Relaxed structures from a DFT study of these cases:
- a Si dangling bond (backed by two Si and one O) with added F near the interface of La-doped HfO2/SiO2 on Si(001)
- a Si dangling bond (backed by two Si and one O) near the interface of La-doped HfO2/SiO2 on Si(001)

They can include metastable forms and reference structures, such as a clean host or a free molecule. Learned potentials proposed many of the starting structures, and made any amorphous part.

A periodic cell (FH4Hf29La4O128Si122, charge +1), relaxed in r2SCAN:
288
Lattice="10.8885 0 0 0 10.8885 0 -0.2157 0.2866 38.3443" pbc="T T T"
Si 7.314 1.461 0.114
Si 6.39 6.577 0.277
Si 3.526 9.456 0.252
Si 9.222 3.932 0.416
Si 1.618 6.992 0.436
Si 4.258 4.332 0.49
Si 9.911 10.014 0.47
Si 0.637 0.946 0.56
Si 5.501 2.608 1.466
Si 5.282 8.3 1.477
Si 7.977 5.462 1.641
Si 10.855 8.197 1.629
Si 2.448 0.022 1.722
Si 8.217 0.068 1.775
Si 10.73 2.767 1.792
Si 2.75 5.511 1.845
Si 3.973 1.406 2.877
Si 9.422 6.811 2.909
Si 6.689 9.567 2.907
Si 6.703 4.035 3.014
Si 1.29 4.128 3.063
Si 4.06 6.972 3.085
Si 1.221 9.535 3.149
Si 9.413 1.47 3.214
Si 8.028 8.131 4.242
Si 5.283 10.914 4.266
Si 2.666 2.749 4.369
Si 5.372 5.478 4.362
Si 10.781 5.508 4.367
Si 10.77 0.054 4.489
Si 8.041 2.8 4.508
Si 2.635 8.227 4.467
Si 9.378 9.437 5.633
Si 6.575 1.404 5.692
Si 3.993 4.148 5.738
Si 6.741 6.825 5.734
Si 1.307 1.413 5.804
Si 9.447 4.181 5.801
Si 1.254 6.856 5.777
Si 4 9.609 5.767
Si 7.765 10.625 6.807
Si 5.331 2.793 7.136
Si 0.043 2.925 7.138
Si 2.671 5.531 7.113
Si 5.356 8.201 7.083
Si 10.78 8.244 7.125
Si 2.676 0.074 7.164
Si 8.109 5.539 7.158
F 9.011 0.659 7.631
Si 3.998 1.454 8.53
Si 1.369 4.23 8.531
Si 6.731 4.156 8.481
Si 4.016 6.879 8.479
Si 9.469 6.896 8.518
Si 6.666 9.534 8.516
Si 1.281 9.613 8.499
Si 9.763 1.751 8.784
Si 5.398 0.111 9.856
Si 2.656 2.815 9.896
Si 8.046 2.825 9.923
Si 5.386 5.532 9.856
Si -0.029 5.563 9.866
Si 2.659 8.231 9.859
Si 8.118 8.264 9.861
Si 0.057 0.13 9.968
Si 4.032 4.159 11.225
Si 9.506 4.172 11.186
Si 6.766 6.892 11.223
Si 4.051 9.622 11.182
Si 9.463 9.677 11.196
Si 6.714 1.432 11.322
Si 1.335 6.869 11.277
Si 1.368 1.49 11.361
Si 8.125 5.467 12.53
Si -0.054 8.313 12.517
Si 8.153 0.106 12.643
Si 10.801 2.869 12.641
Si 2.691 5.442 12.647
Si 5.413 8.294 12.557
Si 2.774 10.972 12.615
Si 5.285 2.801 12.673
Si 9.51 6.861 13.787
Si 6.727 4.167 13.934
Si 4.074 6.896 13.88
Si 1.324 9.662 13.883
Si 9.454 1.527 14.033
Si 6.781 9.628 13.979
Si 1.321 4.087 14.106
Si 3.944 1.443 14.16
Si 0.338 0.482 15.132
Si 7.959 7.937 15.133
Si 2.508 8.075 15.139
Si 5.652 5.805 15.229
Si 0.249 5.875 15.171
Si 5.653 0.316 15.336
Si 7.804 2.641 15.363
Si 2.003 2.196 15.47
O 1.377 6.985 15.587
O 6.815 6.893 15.674
O 6.745 1.455 15.79
O 8.899 8.398 16.384
H 5.041 5.235 16.455
O 3.218 8.612 16.498
H -0.077 10.863 16.456
O 10.486 5.462 16.594
O 8.247 3.441 16.708
O 5.093 10.483 16.683
O 2.038 2.382 17.126
Si 3.822 9.797 17.409
O 2.67 10.866 17.68
Si 8.918 8.337 17.993
Si 8.152 3.982 18.238
Si 10.533 5.65 18.186
Si 1.931 1.263 18.349
O 7.249 5.322 18.366
O 7.431 7.988 18.502
O 9.441 9.767 18.475
O 0.385 0.827 18.631
O 9.894 7.126 18.582
O 9.638 4.422 18.732
O 1.128 5.614 18.812
O 4.323 9.168 18.805
O 7.524 2.805 19.12
O 5.198 6.712 19.099
Si 6.819 6.644 19.213
Si 10.329 10.693 19.477
O 2.608 1.684 19.743
Si 4.285 7.858 19.788
O 5.753 0.967 19.908
Si 2.065 5.781 20.129
O 2.815 7.225 20.059
O 3.228 4.663 20.163
Si 6.58 2.276 20.32
O 0.359 9.576 20.255
O 9.401 0.595 20.497
O 5.598 3.55 20.706
O 7.305 6.688 20.747
O 2.908 9.874 20.899
O 5.132 8.471 21.047
Hf 4.778 10.606 21.109
O 0.593 3.101 21.241
Si 4.284 4.289 21.34
O 1.064 5.661 21.424
La 9.943 7.411 21.503
Si 1.437 9.776 21.5
O 9.49 5.002 21.558
O 8.481 9.193 21.65
Hf 2.124 1.96 21.693
O 7.474 2.095 21.664
Si 0.037 4.406 21.971
O 4.951 5.559 22.088
O 1.1 0.3 22.246
Hf 8.386 0.281 22.172
O 3.944 0.959 22.346
Hf 6.807 8.297 22.342
O 3.457 3.427 22.421
O 1.097 8.536 22.43
O 6.33 10.411 22.415
La 7.353 4.584 22.53
O 7.854 6.805 23.151
O 9.655 0.544 23.602
O -0.027 4.129 23.552
O 2.667 6.803 23.671
O 10.235 7.416 23.772
O 5.307 8.128 23.836
O 1.962 1.993 23.938
Hf 4.507 6.364 23.925
O 5.794 2.596 24.082
Hf 4.007 1.783 24.227
O 7.587 9.113 24.346
Hf 1.178 7.848 24.438
O 6.23 5.18 24.487
Hf 0.503 0.798 24.589
O 1.375 9.89 24.943
Hf 8.657 7.473 24.985
O 4.177 10.822 25.007
Hf 5.878 9.737 25.251
O 0.824 6.008 25.428
Hf 10.72 4.279 25.523
O 9.011 5.478 25.576
O 10.383 2.155 25.751
Hf 5.989 3.693 25.799
O 4.188 5.834 25.856
O 4.208 2.689 26.184
O 2.263 7.91 26.3
O 9.859 8.46 26.258
O 7.704 3.006 26.426
O 4.816 8.677 26.562
Hf 2.781 9.86 26.556
O 6.668 10.914 26.637
O 1.889 0.872 26.678
O 1.537 3.969 26.812
Hf 2.327 5.911 26.785
O 7.432 7.392 26.822
Hf 5.396 6.864 27.349
Hf 9.158 1.981 27.445
O 6.313 5.045 27.374
O 9.887 4.092 27.535
Hf 8.302 5.44 27.538
O 9.675 10.907 27.736
Hf 3.167 1.985 27.81
O 4.054 10.895 27.939
Hf 8.999 8.785 27.999
O 3.796 5.95 28.288
O 1.078 6.123 28.4
O 1.711 9.561 28.401
Hf 6.14 0.351 28.52
O 9.236 6.799 28.693
O -0.152 2.135 28.812
Hf 0.668 4.053 28.812
O 7.604 1.777 28.944
O 5.028 2.128 29.046
O 7.401 9.607 29.018
O 2.51 3.382 29.159
Hf 0.339 11.051 29.158
O 5.766 7.231 29.288
O 8.034 4.633 29.426
O 10.338 9.156 29.489
O 2.254 0.919 29.567
Hf 1.135 7.729 29.684
O 3.195 8.012 29.811
Hf 3.24 10.034 29.954
Hf 6.69 3.291 30.128
O 5.243 10.219 30.137
Hf 4.12 6.167 30.235
O 5.094 4.43 30.529
Hf 6.452 8.63 30.618
O -0.064 4.636 30.659
O 2.171 5.777 30.841
Hf 9.075 5.893 30.799
O 8.093 7.619 30.886
O -0.175 7.143 31.02
La 3.578 2.345 31.14
O -0.099 0.524 31.17
O 1.481 9.25 31.178
O 6.102 2.005 31.65
O 1.174 2.9 31.746
O 5.099 7.434 31.738
O 7.843 4.275 31.841
Si 1.332 4.678 31.803
O 3.345 10.879 31.853
La 9.752 8.965 31.974
Si 0.043 1.789 32.176
O 9.435 2.345 32.293
O 7.226 9.594 32.443
O 2.931 4.297 32.559
O 9.244 6.553 32.924
Hf 2.274 9.683 33.035
Si 8.472 3.393 33.054
O 0.653 5.237 33.154
Si 6.025 1.965 33.272
Si 4.613 7.433 33.299
O 3.078 7.917 33.343
O 4.82 3.035 33.623
O 0.513 1.33 33.689
O 4.788 5.865 33.748
O 5.761 0.461 33.812
Si 3.976 4.45 33.78
Si 6.455 9.857 33.849
O 7.38 2.553 33.906
Si 10.131 5.614 33.857
O 0.288 9.718 33.867
O 9.313 4.234 34.131
O 5.475 8.567 34.089
O 3.056 10.65 34.602
Si 0.038 11.075 34.761
O 3.271 4.445 35.213
O 7.39 9.859 35.193
O 9.419 0.523 35.266
O 10.492 6.197 35.321
Si 2.612 0.391 35.985
O 2.747 2.007 36.026
O 0.992 10.99 36.074
Si 8.228 10.79 36.206
Si 2.484 3.567 36.294
O 0.933 4.045 36.287
Si 0.074 5.385 36.626
O 7.22 0.936 37.008
O 3.463 10.624 37.225
H 6.815 7.385 37.39
O 9.009 9.926 37.352
O 9.669 4.947 37.479
O 0.935 6.434 37.49
H 0.761 1.806 37.596
O 3.091 3.916 37.74
O 8.008 3.066 38.177
O 5.052 5.732 38.168
O 2.393 8.445 38.205

A periodic cell (FH4Hf29La4O128Si122, charge +1), relaxed in r2SCAN:
288
Lattice="10.8885 0 0 0 10.8885 0 -0.2157 0.2866 38.3443" pbc="T T T"
Si 7.371 1.526 0.112
Si 6.448 6.633 0.289
Si 3.58 9.515 0.259
Si 9.271 4.003 0.439
Si 1.669 7.047 0.414
Si 4.322 4.381 0.467
Si 9.967 10.086 0.451
Si 0.708 1.003 0.565
Si 5.564 2.659 1.451
Si 5.342 8.358 1.492
Si 0.015 8.267 1.595
Si 2.512 0.071 1.744
Si 8.026 5.536 1.677
Si 8.269 0.118 1.769
Si 10.779 2.814 1.789
Si 2.809 5.563 1.811
Si 4.08 1.441 2.88
Si 9.454 6.954 2.909
Si 6.751 9.623 2.938
Si 6.748 4.077 3.017
Si 1.348 4.185 3.023
Si 4.108 7.013 3.077
Si 1.266 9.569 3.142
Si 9.462 1.514 3.211
Si 5.389 0.089 4.326
Si 2.761 2.811 4.307
Si 10.854 5.635 4.267
Si 8.099 8.256 4.339
Si 5.424 5.525 4.359
Si 10.813 0.085 4.479
Si 8.085 2.837 4.508
Si 2.689 8.271 4.461
Si 9.505 4.329 5.649
Si 1.428 1.427 5.698
Si 4.045 4.18 5.728
Si 6.788 6.857 5.748
Si 6.705 1.428 5.794
Si 1.302 6.893 5.757
Si 4.056 9.638 5.77
Si 9.436 9.586 5.778
Si 0.242 3.115 6.802
Si 5.347 2.798 7.132
Si 2.681 5.528 7.092
Si 5.366 8.194 7.097
Si 10.811 8.232 7.123
Si 7.973 10.827 7.132
Si 2.692 0.076 7.16
Si 8.142 5.522 7.156
F 9.881 2.251 7.689
Si 4.012 1.442 8.525
Si 6.747 4.119 8.489
Si 1.363 4.209 8.506
Si 4.018 6.857 8.475
Si 9.469 6.894 8.515
Si 6.659 9.512 8.524
Si 1.296 9.578 8.488
Si 9.123 1.099 8.784
Si 5.37 5.487 9.848
Si 10.812 5.504 9.845
Si 2.617 2.765 9.87
Si 2.64 8.183 9.86
Si 8.072 8.211 9.871
Si -0.04 10.915 9.908
Si 5.358 10.946 9.871
Si 7.939 2.714 9.986
Si 3.985 4.118 11.208
Si 9.45 4.087 11.151
Si 6.722 6.843 11.23
Si 4.001 9.579 11.191
Si 9.41 9.596 11.223
Si 1.259 1.445 11.288
Si 1.29 6.814 11.263
Si 6.6 1.381 11.389
Si 8.078 5.396 12.507
Si 10.786 8.239 12.532
Si 10.748 2.822 12.627
Si 2.652 5.402 12.635
Si 5.374 8.256 12.562
Si 2.678 10.935 12.571
Si 5.191 2.766 12.705
Si 8.1 10.948 12.651
Si 9.455 6.781 13.787
Si 6.671 4.125 13.931
Si 4.033 6.853 13.878
Si 1.267 9.617 13.875
Si 9.402 1.484 14.03
Si 6.744 9.576 13.991
Si 3.858 1.385 14.147
Si 1.282 4.032 14.088
Si 0.277 0.432 15.133
Si 7.919 7.881 15.138
Si 2.463 8.035 15.129
Si 0.212 5.818 15.164
Si 5.608 5.762 15.233
Si 5.594 0.271 15.32
Si 7.748 2.601 15.357
Si 1.944 2.141 15.464
O 1.331 6.942 15.565
O 6.768 6.85 15.688
O 6.674 1.424 15.772
O 8.873 8.343 16.38
H 4.993 5.187 16.454
O 3.164 8.572 16.492
H 10.745 10.806 16.452
O 10.47 5.406 16.595
O 8.2 3.398 16.702
O 5.035 10.449 16.673
O 1.999 2.339 17.118
Si 3.773 9.755 17.404
O 2.62 10.819 17.69
Si 8.896 8.293 17.99
Si 8.124 3.942 18.233
Si 10.511 5.603 18.186
Si 1.892 1.228 18.345
O 7.226 5.286 18.369
O 7.41 7.95 18.503
O 9.42 9.723 18.471
O 0.344 0.8 18.626
O 9.872 7.081 18.579
O 9.612 4.376 18.726
O 1.105 5.572 18.818
O 4.295 9.124 18.79
O 7.499 2.768 19.12
O 5.176 6.675 19.106
Si 6.798 6.607 19.216
Si 10.297 10.661 19.473
O 2.572 1.659 19.735
Si 4.265 7.827 19.785
O 5.727 0.944 19.913
Si 2.046 5.751 20.131
O 2.793 7.196 20.058
O 3.21 4.635 20.172
Si 6.559 2.25 20.326
O 0.337 9.552 20.254
O 9.368 0.563 20.491
O 5.582 3.529 20.712
O 7.284 6.657 20.75
O 2.888 9.855 20.891
O 5.113 8.448 21.04
Hf 4.758 10.581 21.113
O 0.575 3.082 21.246
Si 4.269 4.268 21.348
O 1.049 5.641 21.429
La 9.93 7.391 21.506
Si 1.419 9.759 21.495
O 9.474 4.982 21.556
O 8.462 9.171 21.644
Hf 2.106 1.939 21.688
O 7.455 2.069 21.668
Si 0.021 4.388 21.974
O 4.933 5.539 22.096
O 1.081 0.284 22.238
Hf 8.368 0.257 22.176
O 3.926 0.939 22.345
Hf 6.792 8.274 22.336
O 3.444 3.404 22.429
O 1.084 8.523 22.431
O 6.311 10.388 22.418
La 7.339 4.564 22.535
O 7.848 6.792 23.15
O 9.642 0.53 23.601
O -0.039 4.12 23.555
O 2.657 6.799 23.678
O 10.226 7.404 23.773
O 5.299 8.117 23.835
O 1.946 1.977 23.935
Hf 4.496 6.355 23.929
O 5.782 2.604 24.075
Hf 3.996 1.786 24.218
O 7.58 9.107 24.338
Hf 1.167 7.845 24.442
O 6.226 5.18 24.491
Hf 0.486 0.789 24.589
O 1.369 9.889 24.945
Hf 8.648 7.47 24.983
O 4.169 10.825 25.005
Hf 5.871 9.738 25.241
O 0.818 6.008 25.434
Hf 10.715 4.28 25.525
O 9.005 5.477 25.578
O 10.377 2.155 25.748
Hf 5.981 3.692 25.801
O 4.185 5.828 25.862
O 4.198 2.688 26.177
O 2.26 7.911 26.301
O 9.857 8.459 26.251
O 7.695 2.994 26.417
O 4.814 8.678 26.556
Hf 2.78 9.862 26.555
O 6.664 10.913 26.626
O 1.877 0.868 26.693
O 1.534 3.97 26.812
Hf 2.324 5.914 26.789
O 7.431 7.393 26.821
Hf 5.396 6.868 27.349
Hf 9.154 1.983 27.442
O 6.313 5.045 27.377
O 9.88 4.092 27.533
Hf 8.301 5.45 27.541
O 9.68 10.91 27.728
Hf 3.163 1.989 27.808
O 4.056 10.9 27.935
Hf 9.008 8.792 27.998
O 3.796 5.963 28.294
O 1.075 6.128 28.4
O 1.721 9.561 28.406
Hf 6.14 0.358 28.511
O 9.236 6.808 28.694
O -0.153 2.139 28.809
Hf 0.665 4.054 28.809
O 7.606 1.782 28.941
O 5.031 2.137 29.038
O 7.407 9.615 29.008
Hf 0.347 11.057 29.147
O 2.511 3.393 29.156
O 5.776 7.241 29.288
O 8.041 4.641 29.428
O 10.347 9.165 29.487
O 2.261 0.927 29.565
Hf 1.151 7.73 29.692
O 3.212 8.025 29.812
Hf 3.248 10.043 29.955
Hf 6.698 3.3 30.123
O 5.252 10.233 30.134
Hf 4.133 6.182 30.239
O 5.106 4.443 30.521
Hf 6.465 8.647 30.616
O -0.055 4.651 30.655
O 2.171 5.813 30.835
Hf 9.081 5.907 30.801
O 8.103 7.635 30.892
O -0.171 7.154 31.02
La 3.587 2.355 31.133
O -0.083 0.536 31.162
O 1.494 9.251 31.189
O 6.109 2.02 31.647
O 1.191 2.918 31.733
O 5.112 7.46 31.738
O 7.859 4.283 31.841
Si 1.343 4.698 31.791
O 3.355 10.893 31.853
La 9.77 8.98 31.977
Si 0.064 1.802 32.166
O 9.455 2.354 32.297
O 7.244 9.619 32.443
O 2.955 4.325 32.529
O 9.256 6.559 32.924
Hf 2.291 9.699 33.042
Si 8.49 3.403 33.054
O 0.67 5.245 33.149
Si 6.034 1.985 33.27
Si 4.638 7.456 33.303
O 3.103 7.938 33.358
O 4.831 3.058 33.621
O 0.553 1.346 33.673
O 4.814 5.884 33.736
O 5.767 0.481 33.809
Si 3.99 4.475 33.761
O 7.393 2.565 33.902
Si 10.148 5.623 33.854
O 0.307 9.738 33.875
Si 6.475 9.883 33.851
O 9.33 4.243 34.132
O 5.507 8.585 34.094
O 3.075 10.67 34.608
Si 0.066 11.105 34.756
O 9.446 0.57 35.244
O 3.259 4.487 35.179
O 7.41 9.909 35.197
O 10.516 6.216 35.312
Si 2.637 0.431 35.984
O 2.771 2.048 36.006
O 1.014 11.033 36.075
Si 8.26 10.848 36.196
Si 2.514 3.606 36.285
O 0.962 4.084 36.324
Si 0.115 5.44 36.63
O 7.27 1.007 37.002
O 3.495 10.687 37.231
O 9.054 9.993 37.34
H 6.888 7.448 37.412
O 9.718 5.038 37.514
O 0.995 6.508 37.452
H 0.864 1.864 37.611
O 3.174 3.957 37.707
O 8.059 3.141 38.187
O 5.12 5.786 38.16
O 2.452 8.504 38.206

A periodic cell (FH4Hf29La4O128Si122, charge +1), relaxed in HSE06:
288
Lattice="10.8885 0 0 0 10.8885 0 -0.2157 0.2866 38.3443" pbc="T T T"
Si 7.318 1.524 0.134
Si 6.392 6.634 0.301
Si 3.529 9.495 0.275
Si 9.216 3.998 0.448
Si 1.615 7.035 0.448
Si 4.268 4.378 0.499
Si 9.907 10.068 0.497
Si 0.637 0.983 0.592
Si 5.498 2.649 1.47
Si 5.286 8.347 1.51
Si 10.856 8.25 1.632
Si 2.455 0.059 1.744
Si 7.98 5.545 1.677
Si 8.214 0.122 1.792
Si 10.717 2.806 1.805
Si 2.75 5.549 1.847
Si 3.984 1.444 2.893
Si 9.41 6.931 2.942
Si 6.695 9.623 2.941
Si 6.687 4.087 3.001
Si 1.283 4.168 3.057
Si 4.056 7.008 3.095
Si 9.409 1.512 3.233
Si 1.23 9.558 3.153
Si 5.296 0.078 4.294
Si 10.783 5.592 4.318
Si 8.059 8.265 4.337
Si 2.662 2.784 4.361
Si 5.372 5.523 4.366
Si 10.787 0.081 4.473
Si 8.008 2.854 4.485
Si 2.639 8.256 4.483
Si 6.596 1.445 5.712
Si 3.979 4.179 5.723
Si 9.414 4.287 5.696
Si 6.739 6.885 5.729
Si 1.295 1.436 5.776
Si 1.248 6.876 5.773
Si 4.003 9.644 5.774
Si 9.41 9.602 5.761
Si 7.957 0.054 7.023
Si 10.793 2.929 6.989
Si 5.304 2.816 7.112
Si 2.616 5.495 7.111
Si 8.088 5.569 7.134
Si 5.368 8.241 7.094
Si 10.784 8.246 7.134
Si 2.655 0.088 7.167
Si 9.127 1.733 8.135
Si 4.036 6.83 8.45
Si 4.002 1.446 8.515
Si 1.265 4.141 8.486
Si 6.693 4.182 8.451
Si 9.463 6.888 8.507
Si 1.398 9.472 8.502
Si 6.717 9.591 8.487
F 10.325 0.814 9.028
Si 5.386 0.079 9.839
Si -0.053 5.522 9.839
Si 8.093 8.234 9.84
Si 2.611 2.763 9.857
Si 7.99 2.814 9.853
Si 5.367 5.505 9.852
Si 2.728 8.125 9.882
Si 0.269 10.657 10.158
Si 9.49 4.101 11.121
Si 4.002 4.106 11.189
Si 6.761 6.849 11.21
Si 4.071 9.576 11.174
Si 9.439 9.557 11.245
Si 6.698 1.403 11.28
Si 1.331 6.797 11.261
Si 1.392 1.421 11.374
Si 8.121 5.393 12.488
Si -0.049 8.213 12.543
Si 5.425 8.255 12.548
Si 5.268 2.755 12.639
Si 10.784 2.811 12.599
Si 2.689 5.387 12.627
Si 2.797 10.905 12.622
Si 8.151 10.976 12.614
Si 9.501 6.761 13.786
Si 6.707 4.121 13.899
Si 4.066 6.856 13.851
Si 1.32 9.606 13.868
Si 9.448 1.494 14.012
Si 6.798 9.592 13.952
Si 3.956 1.395 14.145
Si 1.321 4.021 14.062
Si 0.336 0.441 15.093
Si 7.957 7.886 15.101
Si 2.503 8.023 15.121
Si 0.261 5.799 15.155
Si 5.642 5.763 15.192
Si 5.668 0.272 15.316
Si 7.793 2.608 15.339
Si 2.008 2.141 15.43
O 1.381 6.92 15.547
O 6.795 6.861 15.626
O 6.753 1.413 15.771
H 5.038 5.195 16.421
O 8.889 8.34 16.355
H -0.082 10.829 16.417
O 3.202 8.575 16.477
O 10.53 5.38 16.585
O 5.097 10.421 16.645
O 8.23 3.429 16.672
O 2.038 2.336 17.082
Si 3.825 9.753 17.381
O 2.695 10.841 17.655
Si 8.932 8.287 17.961
Si 8.142 3.959 18.205
Si 10.543 5.6 18.171
Si 1.937 1.228 18.315
O 7.251 5.303 18.355
O 9.468 9.715 18.425
O 9.905 7.078 18.541
O 7.454 7.955 18.5
O 0.395 0.774 18.582
O 9.626 4.386 18.711
O 1.129 5.573 18.813
O 4.328 9.128 18.774
O 7.498 2.783 19.071
O 5.213 6.693 19.099
Si 6.831 6.62 19.21
Si 10.338 10.648 19.432
O 2.586 1.664 19.715
Si 4.294 7.838 19.777
O 5.719 0.985 19.899
O 2.828 7.194 20.036
Si 2.07 5.757 20.12
O 3.225 4.635 20.162
O 0.36 9.54 20.23
Si 6.573 2.278 20.294
O 9.396 0.553 20.432
O 5.616 3.567 20.695
O 7.314 6.659 20.744
O 2.914 9.843 20.863
O 5.141 8.464 21.028
Hf 4.775 10.595 21.089
O 0.597 3.097 21.261
Si 4.288 4.277 21.333
O 1.072 5.655 21.416
La 9.955 7.406 21.525
Si 1.444 9.756 21.466
O 7.489 2.1 21.619
O 9.508 5.005 21.587
Hf 2.127 1.942 21.676
O 8.504 9.177 21.666
Si 0.056 4.406 21.987
Hf 8.402 0.282 22.124
O 4.932 5.554 22.081
O 1.1 0.281 22.192
Hf 6.811 8.309 22.349
O 6.36 10.41 22.346
O 3.927 0.911 22.352
O 3.487 3.386 22.402
O 1.106 8.528 22.412
La 7.345 4.616 22.477
O 7.846 6.805 23.161
O 9.656 0.568 23.563
O 0.013 4.144 23.567
O 2.67 6.805 23.682
O 10.231 7.462 23.782
O 5.306 8.129 23.832
O 1.958 1.966 23.911
Hf 4.506 6.363 23.927
O 5.801 2.504 24.11
Hf 4.002 1.745 24.233
O 7.566 9.112 24.349
O 6.193 5.116 24.444
Hf 1.186 7.865 24.432
Hf 0.482 0.807 24.575
O 1.359 9.909 24.948
Hf 8.657 7.488 24.995
O 4.177 10.793 25.029
Hf 5.875 9.717 25.295
O 0.814 6.039 25.435
Hf 10.723 4.301 25.534
O 9.013 5.496 25.587
O 10.39 2.161 25.757
Hf 6.008 3.65 25.78
O 4.185 5.881 25.864
O 4.212 2.684 26.185
O 2.246 7.938 26.295
O 9.821 8.488 26.281
O 7.726 3.003 26.432
O 4.81 8.666 26.591
Hf 2.774 9.877 26.571
O 1.919 0.882 26.688
O 6.664 10.897 26.669
O 1.526 4.014 26.813
Hf 2.321 5.947 26.789
O 7.42 7.387 26.824
O 6.31 5.035 27.345
Hf 5.394 6.855 27.366
Hf 9.171 1.989 27.462
O 9.888 4.1 27.544
Hf 8.294 5.44 27.54
Hf 3.195 1.976 27.831
O 9.678 10.919 27.775
Hf 8.998 8.791 28.033
O 4.061 10.887 27.965
O 3.788 5.968 28.3
O 1.081 6.146 28.409
O 1.717 9.57 28.431
Hf 6.146 0.345 28.551
O 9.22 6.802 28.704
O -0.137 2.146 28.817
Hf 0.68 4.067 28.81
O 7.601 1.787 28.956
O 7.401 9.605 29.049
O 5.028 2.119 29.066
O 2.515 3.381 29.154
Hf 0.341 11.062 29.191
O 5.767 7.225 29.314
O 8.02 4.644 29.43
O 10.344 9.163 29.513
O 2.262 0.927 29.581
Hf 1.143 7.74 29.711
O 3.197 8.019 29.848
Hf 3.242 10.043 29.976
Hf 6.687 3.299 30.141
Hf 4.12 6.175 30.248
O 5.248 10.209 30.16
O 5.087 4.431 30.529
Hf 6.454 8.624 30.648
O -0.059 4.641 30.661
O 2.167 5.775 30.848
Hf 9.078 5.902 30.798
O 8.102 7.629 30.908
O 10.712 7.146 31.028
La 3.568 2.365 31.148
O -0.103 0.544 31.192
O 1.481 9.263 31.204
O 6.083 2.025 31.663
O 1.174 2.91 31.763
O 7.847 4.282 31.841
Si 1.323 4.685 31.808
O 5.1 7.433 31.765
O 3.337 10.904 31.864
La 9.761 8.953 31.999
Si 0.04 1.804 32.198
O 9.438 2.366 32.318
O 7.247 9.595 32.476
O 2.931 4.309 32.563
O 9.253 6.572 32.933
Si 8.465 3.411 33.064
Hf 2.278 9.714 33.059
O 0.641 5.237 33.158
Si 6.016 1.982 33.283
Si 4.618 7.448 33.327
O 3.095 7.957 33.372
O 4.811 3.048 33.639
O 0.508 1.343 33.706
O 5.769 0.472 33.813
Si 3.965 4.46 33.791
O 4.774 5.878 33.772
O 7.369 2.576 33.909
Si 10.127 5.627 33.867
O 0.287 9.738 33.883
Si 6.467 9.871 33.874
O 9.292 4.26 34.141
O 5.494 8.576 34.108
O 3.042 10.695 34.623
Si 0.035 11.09 34.779
O 3.245 4.455 35.211
O 7.375 9.898 35.233
O 9.416 0.536 35.279
O 10.493 6.211 35.327
Si 2.6 0.422 36.011
O 2.725 2.035 36.068
O 0.983 11.013 36.093
Si 8.226 10.832 36.234
Si 2.477 3.598 36.318
O 0.932 4.086 36.337
Si 0.072 5.429 36.649
O 7.239 0.999 37.031
O 3.456 10.652 37.242
H 6.807 7.449 37.412
O 9.004 9.976 37.383
O 9.671 5.005 37.513
O 0.925 6.497 37.493
H 0.766 1.83 37.625
O 3.116 3.965 37.74
O 7.98 3.151 38.213
O 5.067 5.78 38.196
O 2.404 8.48 38.237
